Relaxed structures: GaP0.375Sb0.625/In0.1875Al0.8125P on GaAs(001)

Each layer is strained to the substrate's lattice, and an alloy is one quasirandom cell.

A superlattice of the two layers (Al20Ga24In4P35Sb13), relaxed in r2SCAN:
96
Lattice="7.9917 0 0 0 7.9917 0 0 0 34.3486" pbc="T T T"
Ga 3.872 0.03 0.757
Ga 0.146 3.998 0.804
Ga 3.871 3.966 0.795
Ga 0.145 7.989 0.798
P 2.027 0.018 2.251
Sb 5.984 0.023 2.266
P 2.019 3.979 2.267
Sb 5.991 3.975 2.282
Ga 2.082 5.997 3.585
Ga 2.009 1.996 3.673
Ga 5.855 5.998 3.837
Ga 5.994 1.995 3.922
P 0.047 1.997 5.143
P 3.949 1.998 5.137
P 3.914 5.996 5.131
Sb 0.033 5.998 5.232
Ga 3.952 0 6.473
Ga 3.952 3.998 6.473
Ga 0.011 0.193 6.65
Ga 0.012 3.807 6.649
Sb 2.039 0.066 8.211
Sb 5.928 0.061 8.203
Sb 2.041 3.933 8.215
Sb 5.928 3.94 8.205
Ga 1.987 5.999 9.727
Ga 6.01 5.998 9.786
Ga 2.147 1.996 9.916
Ga 5.812 1.998 9.962
Sb 0.024 2.001 11.415
P 3.939 1.993 11.412
Sb 0.049 6 11.419
Sb 3.96 6.007 11.377
Ga 3.883 0.154 12.896
Ga 3.877 3.852 12.857
Ga 0.163 0.01 13.069
Ga 0.164 3.996 13.063
P 2.094 3.957 14.423
Sb 5.942 3.954 14.429
P 2.079 0.057 14.451
Sb 5.963 0.065 14.468
Ga 2.164 5.992 15.727
Ga 2.041 2.023 15.89
Ga 5.771 5.991 15.975
Ga 5.998 2.03 16.147
Sb 0.034 5.902 17.233
P 0.073 2.096 17.325
P 3.953 2 17.388
P 3.903 5.995 17.382
Al 3.96 0.007 18.735
Al 3.96 3.987 18.731
In 0.038 0.096 18.863
Al 0.038 3.879 18.869
P 5.949 3.971 20.109
P 5.853 0.009 20.188
P 2.048 3.971 20.179
P 2.148 0.01 20.261
Al 5.916 2.003 21.505
Al 2.054 5.974 21.517
Al 5.942 5.974 21.473
Al 2.075 2.004 21.55
P 7.983 1.992 22.712
P 7.985 5.99 22.708
P 4.008 5.978 22.925
P 4.007 2.003 22.966
Al 4.003 3.999 24.289
In 7.99 3.991 24.267
Al 4.003 7.979 24.297
In 7.99 7.987 24.269
P 2.108 3.995 25.713
P 5.889 3.995 25.713
P 2.096 7.986 25.736
P 5.901 7.986 25.736
Al 2.052 2.009 27.049
Al 5.948 2.009 27.039
Al 5.949 5.977 27.042
Al 2.051 5.977 27.052
P 7.988 2.092 28.289
P 7.988 5.894 28.287
P 4.01 1.994 28.45
P 4.01 5.993 28.451
Al 7.982 3.996 29.724
In 7.976 7.986 29.735
Al 4.013 3.994 29.783
Al 4.013 7.989 29.793
P 1.986 3.998 31.066
P 6.013 3.998 31.135
P 2.083 7.986 31.161
P 5.913 7.987 31.232
Al 1.998 2.017 32.414
Al 2.014 5.973 32.432
Al 5.997 2.017 32.512
Al 5.989 5.973 32.528
P 0.055 2.001 33.798
P 3.945 2.021 33.77
P 0.058 5.99 33.8
P 3.95 5.971 33.819
